Relaxed surfaces of Si2LiCu3As6K6 (R32)

Miller indices refer to the conventional cell with roughly a = 14.2 Å, c = 15.2 Å. A slab's termination, or an adsorbate's site, needn't be the most stable one. Unless it was free, the lattice is the bulk crystal's, which may come from another functional.

A (10-11) slab (24 As, 12 Cu, 24 K, 4 Li and 8 Si atoms), relaxed in r2SCAN+rVV10 with the first 36 atoms held:
72
Lattice="9.6621 0 0 -0.8149 9.6277 0 0 0 33.1681" pbc="T T F"
As 3.658 0.366 12.614
Li 1.846 2.009 12.56
K 4.948 3.631 12.579
As 8.032 5.192 12.62
Cu 6.29 6.836 12.554
K -0.336 8.41 12.626
As 4.505 6.751 14.13
K 6.745 0.227 14.178
As 0.056 1.909 14.225
Si 8.032 3.454 14.204
K 1.454 5.089 14.178
Si 2.823 8.3 14.151
As 6.347 3.291 15.741
K 7.656 6.593 15.73
As 1.092 8.153 15.735
Cu 0.121 0.123 15.801
K 3.201 1.73 15.776
Li 4.556 4.958 15.795
Cu 6.281 1.557 17.375
K 9.32 3.184 17.42
As 2.744 4.753 17.427
Cu 1.022 6.399 17.367
K 4.08 8.029 17.417
As 7.217 9.568 17.409
K 0.692 9.418 18.941
As 4.496 1.476 18.971
Si 2.765 3.067 18.971
K 5.924 4.596 19.002
As 8.925 6.285 18.971
Si 7.217 7.854 18.971
K 7.594 1.338 20.526
As 1.083 2.945 20.516
K 2.386 6.153 20.522
As 5.51 7.709 20.534
Cu 8.959 4.522 20.576
Cu 3.75 9.318 20.568
K 0.527 3.959 7.578
K 4.999 8.754 7.571
As 3.744 5.613 7.698
As 8.971 0.779 7.756
Cu 7.092 1.954 8.277
Cu 1.864 6.774 8.26
K 2.332 0.623 9.285
Si 3.55 3.997 9.29
Si 7.99 8.781 9.344
As 5.201 2.361 9.442
K 6.733 5.453 9.355
As -0.017 7.167 9.461
As 1.86 3.783 10.83
As 6.292 8.564 10.911
Cu 5.372 0.538 10.964
K 8.468 2.197 11.026
Cu 0.106 5.357 10.978
K 3.259 7.004 11.009
K 8.556 7.475 22.108
Li 1.056 1.127 22.185
K 4.126 2.747 22.185
As 7.227 4.332 22.246
Cu 5.499 5.958 22.157
As 2.067 9.133 22.236
K 0.644 4.186 23.686
As 3.709 5.865 23.714
Si 2.027 7.415 23.743
As 8.846 1.141 23.752
K 5.157 8.973 23.77
Si 7.107 2.631 23.88
Cu 8.673 8.901 24.859
As 0.385 7.124 25.319
As 5.498 2.308 25.416
Li 3.998 4.232 25.435
K 7.005 5.679 25.415
K 2.626 0.584 25.672

A (10-10) slab (36 As, 18 Cu, 36 K, 6 Li and 12 Si atoms), relaxed in r2SCAN+rVV10:
108
Lattice="14.2289 0 0 0 15.2586 0 0 0 28.0245" pbc="T T F"
K 5.449 7.304 7.483
K 13.019 7.598 7.658
K 12.829 2.637 7.769
As 1.033 4.952 7.794
As 8.172 5.335 7.871
As 0.897 10.104 8.043
Si 3.116 10.026 8.075
Cu 3.202 5.053 8.499
Cu 10.356 5.191 8.498
K 9.963 12.634 9.619
K 2.223 12.838 9.64
K 2.477 2.343 9.701
As 11.864 10.032 9.695
As 4.578 10.069 9.819
As 4.601 15.137 9.832
As 11.749 0.174 9.89
K 9.423 2.591 9.87
Si 0.131 4.98 9.876
Si 7.184 5.183 9.915
Li 6.989 15.227 9.936
As 12.027 5.033 10.021
As 4.874 5.129 10.034
K 9.621 7.728 10.004
K 2.276 7.601 10.066
Li 6.954 10.164 10.118
Cu 14.095 10.099 10.22
Cu 13.954 0.122 10.489
K 13.118 12.664 11.817
Si 10.715 0.052 11.944
As 1.237 4.982 11.886
Cu 11.027 10.16 11.892
K 5.996 12.715 11.91
Si 3.705 15.218 11.869
As 8.428 15.198 11.896
K 5.955 2.577 11.97
Cu 3.596 5.055 12.014
As 8.3 5.11 11.973
Cu 10.657 5.066 11.979
K 5.933 7.58 12.043
K 13.072 7.572 11.965
As 1.349 10.206 12.034
Cu 3.698 10.171 12.036
As 8.568 10.224 12.011
As 1.408 15.253 12.001
K 13.041 2.632 12.068
As 4.79 0.001 13.938
As 11.805 0.026 13.949
Cu 7.171 15.226 13.945
K 2.473 2.543 14.012
K 9.394 2.543 14.012
Li 0.03 5.118 14.019
K 2.53 7.621 13.992
K 9.656 7.624 13.995
Si 0.153 10.172 14.012
As 5.016 10.172 14.012
Si 7.383 10.172 14.012
As 12.077 10.172 14.012
K 2.53 12.724 14.033
K 9.656 12.721 14.03
Li 0.03 15.227 14.005
As 4.79 5.085 14.086
Cu 7.171 5.119 14.08
As 11.805 5.061 14.076
Cu 3.596 0.031 16.011
Cu 10.657 0.02 16.045
K 13.041 2.454 15.956
As 1.408 5.092 16.023
As 1.349 10.139 15.991
As 8.568 10.121 16.013
Cu 3.698 10.174 15.989
K 5.933 12.765 15.981
As 1.237 0.104 16.138
K 5.955 2.51 16.055
Si 10.715 5.034 16.08
As 8.428 5.147 16.129
K 5.996 7.629 16.115
Cu 11.027 10.185 16.133
K 13.072 12.773 16.059
As 8.3 15.235 16.052
Si 3.705 5.127 16.155
K 13.118 7.681 16.208
Cu 13.954 4.965 17.535
Cu 14.095 10.246 17.804
Li 6.954 10.181 17.906
As 12.027 0.053 18.003
K 9.621 12.617 18.021
K 2.276 12.744 17.959
As 4.874 15.216 17.99
Si 0.131 0.106 18.148
As 11.749 4.912 18.134
Li 6.989 5.118 18.088
Si 7.184 15.162 18.11
K 9.423 2.495 18.155
As 4.601 5.208 18.192
As 4.578 10.276 18.206
K 2.477 2.743 18.323
As 11.864 10.313 18.33
K 2.223 7.507 18.385
K 9.963 7.711 18.406
Cu 3.202 0.033 19.526
Cu 10.356 15.154 19.526
Si 3.116 10.319 19.95
As 0.897 10.241 19.981
As 1.033 0.134 20.231
As 8.172 15.01 20.153
K 12.829 2.449 20.256
K 13.019 12.747 20.367
K 5.449 13.04 20.541

A (10-11) slab (24 As, 12 Cu, 24 K, 4 Li and 8 Si atoms), relaxed in r2SCAN+rVV10 with the first 42 atoms held:
72
Lattice="9.6621 0 0 -0.8149 9.6277 0 0 0 34.7415" pbc="T T F"
As 3.658 0.366 12.614
Li 1.846 2.009 12.56
K 4.948 3.631 12.579
As 8.032 5.192 12.62
Cu 6.29 6.836 12.554
K -0.336 8.41 12.626
As 4.505 6.751 14.13
K 6.745 0.227 14.178
As 0.056 1.909 14.225
Si 8.032 3.454 14.204
K 1.454 5.089 14.178
Si 2.823 8.3 14.151
As 6.347 3.291 15.741
K 7.656 6.593 15.73
As 1.092 8.153 15.735
Cu 0.121 0.123 15.801
K 3.201 1.73 15.776
Li 4.556 4.958 15.795
Cu 6.281 1.557 17.375
K 9.32 3.184 17.42
As 2.744 4.753 17.427
Cu 1.022 6.399 17.367
K 4.08 8.029 17.417
As 7.217 9.568 17.409
K 0.692 9.418 18.941
As 4.496 1.476 18.971
Si 2.765 3.067 18.971
K 5.924 4.596 19.002
As 8.925 6.285 18.971
Si 7.217 7.854 18.971
K 7.594 1.338 20.526
As 1.083 2.945 20.516
K 2.386 6.153 20.522
As 5.51 7.709 20.534
Cu 8.959 4.522 20.576
Cu 3.75 9.318 20.568
Li 1.031 1.122 22.147
Cu 5.475 5.949 22.141
K 4.133 2.745 22.166
As 7.217 4.305 22.207
K 8.511 7.523 22.213
As 2.028 9.106 22.201
K 0.62 3.928 7.584
K 5.104 9.174 7.658
As 3.778 5.609 7.752
As 8.993 0.826 7.924
Cu 1.891 6.767 8.272
K 2.376 0.618 9.304
Si 3.597 3.97 9.344
K 6.731 5.494 9.283
As 5.286 2.389 9.439
Si 8.05 8.791 9.377
As 0.008 7.128 9.477
K 8.364 2.241 10.881
As 1.869 3.797 10.871
As 6.311 8.585 10.944
Cu 5.38 0.577 10.976
Cu 0.105 5.354 11.005
K 3.286 7.009 10.99
Si 7.042 2.549 23.713
K 0.619 4.206 23.688
As 3.695 5.835 23.748
Si 1.995 7.401 23.745
K 5.089 8.925 23.668
As 8.911 1.114 23.778
Cu 8.582 8.944 25.116
K 7.047 5.599 25.423
As 0.354 7.146 25.358
Li 4.032 4.228 25.547
As 5.639 2.337 25.592
K 2.659 0.534 25.706
Cu 7.687 1.241 25.732

A (02-21) slab (24 As, 12 Cu, 24 K, 4 Li and 8 Si atoms), relaxed in r2SCAN+rVV10 with the first 28 atoms held:
72
Lattice="13.0754 0 0 -5.3333 11.9382 0 0 0 27.0059" pbc="T T F"
K 7.17 0.936 11.624
K 0.689 0.967 11.588
K -2.016 6.919 11.645
K 4.543 6.935 11.66
Cu 3.957 1.691 12.521
Li 10.47 1.689 12.529
As -1.228 3.712 12.517
As 5.276 3.676 12.499
Cu 7.806 7.633 12.53
As -3.949 9.615 12.46
As 2.613 9.647 12.493
Cu 1.275 7.66 12.553
K 2.016 4.428 13.493
K 8.532 4.439 13.513
K 5.849 10.338 13.493
K -0.632 10.381 13.473
Cu 5.27 5.069 14.433
As 9.186 1.098 14.526
As 2.685 1.174 14.469
Cu -1.275 5.083 14.465
As 0 7.097 14.487
As 6.538 7.102 14.493
Li -3.933 11.03 14.457
Cu 2.581 11.022 14.456
K 5.935 1.762 15.341
K 3.274 7.758 15.326
K -0.602 1.804 15.398
K -3.274 7.709 15.363
K 8.677 0.394 7.732
K -0.825 6.276 7.747
As 3.74 9.167 8.535
As 6.608 2.91 8.681
As -0.124 3.155 8.663
As -2.596 8.894 8.651
Li 2.7 7.024 8.877
K 7.033 9.592 9.229
Cu 5.272 1.164 9.282
Cu 11.663 1.37 9.267
Cu 9.096 7.203 9.298
K 3.149 3.361 9.455
K 9.684 3.771 9.581
K 0.524 9.584 9.629
Si 3.775 10.18 10.532
Si 6.461 4.18 10.582
Si -0.071 4.311 10.638
As 1.214 6.216 10.63
Si -2.745 10.12 10.573
As 3.837 0.14 10.711
As 10.404 0.131 10.685
As 7.656 6.159 10.698
Si 2.711 2.483 16.338
As 3.969 4.396 16.304
As 10.458 4.359 16.287
As 7.771 10.258 16.33
As 1.239 10.363 16.272
Si 9.205 2.389 16.419
Si 0.025 8.395 16.399
Si 6.451 8.387 16.458
K 0.829 5.16 17.236
K 4.809 11.178 17.445
K 7.316 5.197 17.517
Cu 0.458 0.094 17.679
Cu 7.129 0.08 17.724
Cu -2.08 6.014 17.744
K -1.854 11.166 17.768
As 1.468 2.073 18.234
Li 4.222 5.797 18.232
As 5.174 8.039 18.285
As 8.187 1.977 18.414
As -0.975 7.903 18.387
K 11.376 2.855 19.235
K 2.088 9.026 19.266

A (01-12) slab (24 As, 12 Cu, 24 K, 4 Li and 8 Si atoms), relaxed in r2SCAN+rVV10 with the first 24 atoms held:
72
Lattice="9.6621 0 0 0 14.2289 0 0 0 27.449" pbc="T T F"
K 7.594 1.252 12.106
Si 2.765 3.577 12.123
As 2.744 5.864 12.118
K 7.656 8.366 12.103
Si 2.823 10.691 12.087
As 2.843 12.978 12.092
Li 1.031 0 13.159
As 1.083 2.446 13.182
K 5.924 4.686 13.176
Cu 1.022 7.12 13.182
As 1.092 9.516 13.159
K 5.93 11.823 13.154
K 4.133 1.186 14.267
Cu 8.959 3.571 14.289
As 8.925 5.955 14.291
K 4.08 8.291 14.317
Cu 8.968 10.652 14.284
As 8.903 13.033 14.323
As 7.217 2.312 15.348
K 2.386 4.813 15.348
Si 7.217 7.114 15.348
As 7.217 9.434 15.348
K 2.386 11.857 15.348
Si 7.217 14.189 15.348
K 5.26 8.392 7.681
K 5.228 1.26 7.762
As 0.315 6.062 7.84
As 0.253 13.183 7.885
Cu 9.254 3.922 8.126
Cu 9.217 11.035 8.126
Si 8.133 6.994 8.761
Si 8.102 14.148 8.834
K 3.182 4.814 8.884
K 3.182 11.979 8.889
As 8.022 2.231 9.006
As 8.022 9.316 8.983
As 6.324 5.911 9.715
As 6.286 13.055 9.835
K 1.433 1.237 9.946
Cu 6.259 3.563 9.884
Cu 6.278 10.696 9.869
K 1.406 8.329 9.979
As 4.451 9.565 10.922
Cu 4.548 0.007 10.962
As 4.45 2.406 10.964
Li 4.574 7.104 10.981
K 9.284 4.764 11.142
K 9.29 11.839 11.138
K 0.694 1.241 16.316
K 0.688 8.266 16.368
Cu 5.512 3.594 16.461
As 5.549 5.973 16.495
Cu 5.493 10.642 16.515
As 5.587 13.038 16.497
K 8.591 4.754 17.459
K 8.581 11.871 17.491
Li 3.763 0.046 17.622
As 3.777 2.452 17.594
Cu 3.712 7.104 17.574
As 3.713 9.487 17.71
As 1.898 5.812 18.445
K 6.929 1.33 18.548
K 6.826 8.406 18.546
As 1.96 12.884 18.453
Si 1.99 3.533 18.582
Si 1.822 10.622 18.666
Cu 0.792 0.388 19.318
Li 1.976 7.97 19.535
As 0.066 9.551 19.489
As 0.181 2.563 19.557
K 4.803 4.835 19.624
K 4.792 11.885 19.691
